Relaxed point defects in ScCu2Zn9 (I41/amd)

Each is one defect in a periodic cell, named by the atoms that it adds and removes. Nearby atoms may have rearranged, and its site needn't be the most stable one. Unless it was free, the lattice is the bulk crystal's, which may come from another functional.

One Sc vacancy (Cu12Sc5Zn54), relaxed in r2SCAN:
71
Lattice="0 10.2527 0 5.1263 -5.1263 9.8265 20.5053 0 19.6531" pbc="T T T"
Zn 2.076 6.436 2.799
Zn 2.076 8.943 2.799
Zn 2.09 1.327 3.738
Zn 2.09 3.799 3.738
Zn 3.892 -0.482 4.476
Zn 3.892 5.609 4.476
Zn 5.126 7.69 5.732
Cu 5.126 0.023 6.587
Cu 5.126 5.103 6.587
Zn 7.207 6.455 6.988
Zn 7.207 8.924 6.988
Zn 5.126 2.563 7.381
Cu 7.725 2.563 8.177
Zn 6.38 0.487 8.665
Zn 6.38 4.64 8.665
Sc 5.126 -2.563 8.996
Zn 8.141 -1.331 9.352
Zn 8.141 6.457 9.352
Zn 8.208 1.322 10.283
Zn 8.208 3.805 10.283
Zn 10.253 7.69 10.645
Zn 6.368 -4.608 11.008
Zn 6.368 -0.518 11.008
Cu 7.774 -2.563 11.485
Zn 9.02 -0.451 11.939
Zn 11.485 -0.451 11.939
Zn 9.02 5.577 11.939
Zn 11.485 5.577 11.939
Sc 10.253 2.563 12.294
Zn 13.289 6.454 13.564
Zn 13.289 8.925 13.564
Sc 10.253 -2.563 13.902
Zn 11.487 0.482 14.303
Zn 11.487 4.644 14.303
Cu 12.839 2.563 14.704
Zn 14.141 0.48 15.2
Zn 14.141 4.646 15.2
Sc 15.379 7.69 15.559
Zn 12.336 -3.801 15.918
Zn 12.336 -1.325 15.918
Sc 15.379 2.563 17.215
Zn 14.143 -0.473 17.553
Zn 16.615 -0.473 17.553
Zn 14.143 5.599 17.553
Zn 16.615 5.599 17.553
Cu 17.907 7.69 18.004
Zn 19.252 5.613 18.492
Zn 19.252 9.766 18.492
Zn 15.379 -2.563 18.824
Zn 17.491 1.331 19.179
Zn 17.491 3.796 19.179
Cu 15.379 0.084 19.633
Cu 15.379 5.042 19.633
Zn 17.424 -1.322 20.109
Zn 17.424 6.448 20.109
Zn 19.264 0.518 20.835
Zn 19.264 4.608 20.835
Cu 17.858 2.563 21.311
Zn 20.505 2.563 22.12
Zn 18.429 -3.817 22.452
Zn 18.429 -1.31 22.452
Cu 20.505 0.035 22.94
Cu 20.505 5.091 22.94
Zn 20.505 -2.563 23.736
Cu 23.045 7.69 24.531
Zn 21.743 -0.48 25.026
Zn 21.743 5.607 25.026
Zn 23.549 1.325 25.744
Zn 23.549 3.801 25.744
Zn 23.551 -3.797 26.641
Zn 23.551 -1.329 26.641

One Cu vacancy (Cu11Sc6Zn54), relaxed in r2SCAN:
71
Lattice="0 10.2527 0 5.1263 -5.1263 9.8265 20.5053 0 19.6531" pbc="T T T"
Zn 1.21 0.482 1.202
Zn 2.079 6.475 2.8
Zn 1.936 8.971 2.844
Zn 1.936 1.282 3.707
Zn 2.079 3.778 3.751
Zn 3.864 -0.475 4.436
Zn 3.882 5.628 4.449
Zn 5.126 7.718 5.718
Cu 5.126 0.086 6.502
Cu 5.126 5.173 6.559
Zn 7.226 6.476 7.024
Zn 7.177 8.952 6.995
Zn 5.126 2.589 7.366
Cu 7.69 2.563 8.189
Zn 6.361 0.486 8.637
Zn 6.372 4.657 8.651
Sc 5.126 -2.602 9.031
Zn 8.153 -1.349 9.354
Zn 8.202 6.427 9.383
Cu 10.253 5.041 9.876
Zn 8.184 1.301 10.278
Zn 8.13 3.777 10.331
Zn 10.253 7.661 10.659
Zn 6.366 -0.471 10.998
Cu 7.666 -2.573 11.471
Zn 9.008 -0.501 11.928
Zn 11.497 -0.501 11.928
Zn 8.99 5.602 11.942
Zn 11.515 5.602 11.942
Sc 10.253 2.527 12.275
Zn 13.443 6.408 13.534
Zn 13.3 8.904 13.578
Sc 10.253 -2.527 13.929
Zn 11.497 0.501 14.276
Zn 11.515 4.651 14.262
Cu 12.839 2.573 14.733
Zn 14.14 0.471 15.206
Zn 14.169 4.645 15.176
Sc 15.379 7.723 15.596
Zn 12.375 -3.777 15.874
Zn 12.322 -1.301 15.926
Sc 15.379 2.602 17.173
Zn 14.145 -0.486 17.568
Zn 16.613 -0.486 17.568
Zn 14.133 5.596 17.553
Zn 16.625 5.596 17.553
Cu 17.942 7.69 18.015
Zn 19.259 9.783 18.477
Zn 15.379 -2.589 18.839
Zn 17.429 1.3 19.209
Zn 17.478 3.777 19.18
Cu 15.379 5.079 19.645
Zn 17.448 6.427 20.105
Zn 17.501 -1.349 20.157
Sc 20.505 7.656 20.435
Zn 19.266 4.655 20.824
Zn 19.295 0.482 20.855
Cu 17.966 2.553 21.298
Zn 20.505 2.579 22.077
Zn 18.426 -3.778 22.453
Zn 18.569 -1.282 22.497
Cu 20.505 5.126 22.929
Zn 20.505 -2.579 23.78
Cu 23.045 -2.553 24.559
Zn 21.716 -0.482 25.003
Zn 21.745 5.597 25.033
Zn 23.509 1.349 25.7
Zn 23.563 3.825 25.752
Zn 23.581 -1.3 26.648
Zn 23.532 -3.777 26.677
Zn 24.397 0.486 28.29

One Zn vacancy (Cu12Sc6Zn53), relaxed in r2SCAN:
71
Lattice="0 10.2527 0 5.1263 -5.1263 9.8265 20.5053 0 19.6531" pbc="T T T"
Zn 2.074 6.421 2.799
Zn 2.068 8.951 2.791
Zn 2.044 1.332 3.681
Zn 2.081 3.757 3.713
Zn 3.901 -0.437 4.399
Zn 3.903 5.563 4.41
Cu 2.644 7.689 4.858
Zn 5.144 7.689 5.727
Cu 5.112 0.01 6.547
Cu 5.119 5.122 6.553
Zn 7.209 6.443 7.018
Zn 7.208 8.939 7.012
Zn 5.086 2.566 7.377
Cu 7.572 2.577 8.246
Zn 6.326 0.441 8.696
Zn 6.302 4.72 8.734
Sc 5.093 -2.58 8.986
Zn 8.17 -1.348 9.384
Zn 8.111 6.484 9.423
Cu 10.234 -0.009 9.839
Cu 10.225 5.181 9.825
Zn 8.152 1.317 10.31
Zn 8.141 3.853 10.303
Zn 10.266 7.695 10.61
Zn 6.412 -0.634 11.032
Cu 6.422 -4.58 11.055
Zn 8.974 -0.624 11.9
Zn 11.474 -0.5 11.935
Zn 11.451 5.618 11.939
Zn 8.939 5.769 11.885
Sc 10.295 2.549 12.294
Zn 13.282 6.442 13.564
Zn 13.29 8.914 13.567
Sc 10.281 -2.565 13.962
Zn 11.505 0.482 14.283
Zn 11.504 4.635 14.286
Cu 12.845 2.559 14.744
Zn 14.156 0.46 15.211
Zn 14.153 4.66 15.216
Sc 15.411 7.688 15.53
Zn 12.321 -3.794 15.931
Zn 12.321 -1.326 15.933
Sc 15.325 2.556 17.228
Zn 16.573 -0.456 17.536
Zn 16.577 5.581 17.539
Zn 14.097 -0.505 17.575
Zn 14.101 5.652 17.574
Cu 17.853 7.686 17.997
Zn 19.226 5.631 18.463
Zn 19.214 9.742 18.451
Zn 15.328 -2.55 18.86
Zn 17.473 1.321 19.186
Zn 17.464 3.803 19.188
Zn 17.421 -1.308 20.112
Zn 17.438 6.451 20.121
Sc 20.463 7.698 20.464
Zn 19.346 0.463 20.787
Zn 19.296 4.643 20.808
Cu 17.976 2.549 21.279
Zn 20.525 2.512 22.082
Zn 18.443 -3.82 22.469
Zn 18.42 -1.324 22.452
Cu 20.493 -0.003 22.923
Cu 20.513 5.074 22.922
Zn 20.519 -2.573 23.735
Zn 21.756 -0.524 25.012
Zn 21.76 5.638 25.007
Zn 23.516 1.318 25.727
Zn 23.527 3.808 25.74
Zn 23.546 -3.797 26.648
Zn 23.547 -1.33 26.653
